Relaxed structures: Im-3m Na(110) on Fm-3m LaH2(110)

11 cells of Na(110) on 6 of LaH2(110), with [1-13] along [1-1-2]; the film is strained by −0.2% and −0.2% in the plane and +0.4% along its normal. The learned potential PET-MAD placed the film on the substrate, for up to three pairs of terminations. DFT then relaxed up to 6 Å on each side of the interface, with the rest of the substrate held and the rest of the film rigid, and the same atoms of each slab alone.

The interface (H72La36Na44), relaxed in r2SCAN+rVV10:
152
Lattice="3.9957 5.6508 0 -15.9828 11.3015 0 0 0 35.84" pbc="T T F"
H 0.001 1.511 7.023
H -3.998 4.144 7.026
H -0.003 4.144 7.026
H -7.99 7.161 7.023
H -3.995 7.161 7.023
H 0.001 7.161 7.023
H -11.99 9.795 7.026
H -7.994 9.795 7.026
H -3.998 9.795 7.026
H -11.986 12.812 7.023
H -7.99 12.812 7.023
H -11.99 15.446 7.026
La -1.995 2.832 7.258
La 2.001 2.832 7.258
La -9.986 8.483 7.258
La -5.99 8.483 7.258
La -1.995 8.483 7.258
La -9.986 14.134 7.258
La -0.003 0.003 8.997
H -5.999 4.267 9.046
H -2.003 4.267 9.046
H 1.993 4.267 9.046
La -7.995 5.653 8.997
La -3.999 5.653 8.997
La -0.003 5.653 8.997
H -6.002 7.042 9.048
H -2.006 7.042 9.048
H 1.989 7.042 9.048
H -13.99 9.918 9.046
H -9.994 9.918 9.046
H -5.999 9.918 9.046
La -11.991 11.304 8.997
La -7.995 11.304 8.997
H -13.993 12.693 9.048
H -9.998 12.693 9.048
H -6.002 12.693 9.048
H -0.003 1.398 11.044
La -1.998 2.827 11.039
La 1.998 2.827 11.039
H -4.001 4.256 11.045
H -0.005 4.256 11.045
H -7.994 7.049 11.044
H -3.999 7.049 11.044
H -0.003 7.049 11.044
La -9.989 8.478 11.039
La -5.994 8.478 11.039
La -1.998 8.478 11.039
H -11.992 9.907 11.045
H -7.996 9.907 11.045
H -4.001 9.907 11.045
H -11.99 12.7 11.044
H -7.994 12.7 11.044
La -9.989 14.129 11.039
H -11.992 15.558 11.045
H -1.991 1.422 13.023
H -1.998 4.238 13.021
H 1.999 4.23 13.029
La 3.995 5.649 13.019
La -7.996 5.654 13.02
La -3.996 5.653 13.018
La 0.004 5.653 13.019
H -9.99 7.076 13.029
H -5.993 7.069 13.021
H -1.993 7.069 13.02
H -9.995 9.887 13.03
H -6 9.884 13.025
H -2.002 9.888 13.021
La -11.988 11.303 13.041
La -7.992 11.307 13.019
H -13.979 12.72 13.029
H -9.99 12.728 13.042
H -9.989 15.527 13.043
H 0.004 1.434 15.016
La -1.992 2.834 15.048
H -3.991 4.223 15.019
H 0.014 4.223 15.021
H -8.002 7.082 15.024
H -3.999 7.08 15.021
H 0.002 7.089 15.016
La -5.997 8.472 15.05
La -1.999 8.478 15.044
H -7.993 9.872 15.019
H -3.995 9.871 15.02
H -7.998 12.729 15.029
H -11.978 15.526 15.026
La -9.999 8.484 15.059
H -11.992 9.904 15.082
H -11.983 12.7 15.083
La -13.976 14.123 15.059
La -9.99 14.126 15.088
La -0.002 0.013 16.891
H -5.993 4.315 16.924
H -1.986 4.323 16.937
H 2.004 4.328 16.924
La -3.993 5.65 16.891
La 0.009 5.663 16.887
H -5.993 6.98 16.934
H -1.994 6.987 16.926
H 2.006 7.001 16.927
H -5.994 9.956 16.93
La -7.986 11.292 16.895
La -4 11.296 16.895
H -5.995 12.63 16.923
H -13.987 9.967 16.977
H -9.995 9.962 16.962
La -11.992 11.302 16.999
H -13.977 12.646 16.959
H -9.987 12.632 16.98
Na -10.016 8.446 18.834
Na -1.988 8.463 18.841
Na -13.889 14.195 18.835
Na -1.918 2.881 18.889
Na -5.976 8.425 18.887
Na -9.965 14.11 18.941
Na -7.893 11.13 20.511
Na -15.726 11.493 20.49
Na -3.996 5.552 20.577
Na 0.267 5.809 20.563
Na -4.061 11.265 20.576
Na -11.881 11.276 21.285
Na -3.447 8.104 22.631
Na 1.576 2.754 22.662
Na -9.371 8.5 22.652
Na -4.236 3.135 22.839
Na -11.059 15.249 23.026
Na -8.726 12.853 23.086
Na -1.356 5.015 23.219
Na 2.379 6.623 23.191
Na -6.109 10.171 23.195
Na -6.379 6.184 23.263
Na -1.32 3.014 25.957
Na 1.95 4.555 25.957
Na -3.862 5.583 25.957
Na -0.593 7.124 25.957
Na -6.405 8.151 25.957
Na -12.217 9.178 25.957
Na -3.136 9.692 25.957
Na -8.948 10.72 25.957
Na -14.76 11.747 25.957
Na -5.678 12.261 25.957
Na -11.49 13.288 25.957
Na 1.587 2.504 28.924
Na -4.225 3.532 28.924
Na -0.956 5.073 28.924
Na -6.768 6.1 28.924
Na 2.313 6.614 28.924
Na -3.499 7.642 28.924
Na -9.311 8.669 28.924
Na -6.041 10.21 28.924
Na -11.853 11.237 28.924
Na -8.584 12.779 28.924
Na -11.127 15.347 28.924

The strained slab of Im-3m Na(110) alone (Na44), relaxed in r2SCAN+rVV10:
44
Lattice="3.9957 5.6508 0 -15.9828 11.3015 0 0 0 22.4" pbc="T T F"
Na -1.145 2.987 6.801
Na 2.112 4.542 6.804
Na -3.68 5.557 6.812
Na -0.424 7.136 6.799
Na -6.233 8.093 6.812
Na -12.048 9.179 6.798
Na -2.991 9.664 6.754
Na -8.762 10.674 6.794
Na -14.579 11.708 6.82
Na -11.321 13.277 6.782
Na -5.509 12.247 6.861
Na 1.66 2.493 9.724
Na -4.19 3.524 9.728
Na -0.905 5.064 9.747
Na -6.737 6.054 9.716
Na 2.358 6.616 9.727
Na -3.441 7.623 9.699
Na -9.255 8.674 9.732
Na -5.986 10.177 9.725
Na -11.805 11.231 9.715
Na -8.529 12.784 9.713
Na -11.061 15.34 9.717
Na -1.318 3.014 12.678
Na 1.952 4.555 12.678
Na -3.86 5.582 12.678
Na -0.591 7.123 12.678
Na -6.403 8.15 12.678
Na -12.215 9.178 12.678
Na -3.134 9.692 12.678
Na -8.946 10.719 12.678
Na -14.758 11.746 12.678
Na -5.677 12.26 12.678
Na -11.488 13.288 12.678
Na 1.589 2.504 15.646
Na -4.223 3.531 15.646
Na -0.954 5.072 15.646
Na -6.766 6.1 15.646
Na 2.315 6.613 15.646
Na -3.497 7.641 15.646
Na -9.309 8.668 15.646
Na -6.04 10.209 15.646
Na -11.851 11.237 15.646
Na -8.582 12.778 15.646
Na -11.125 15.347 15.646
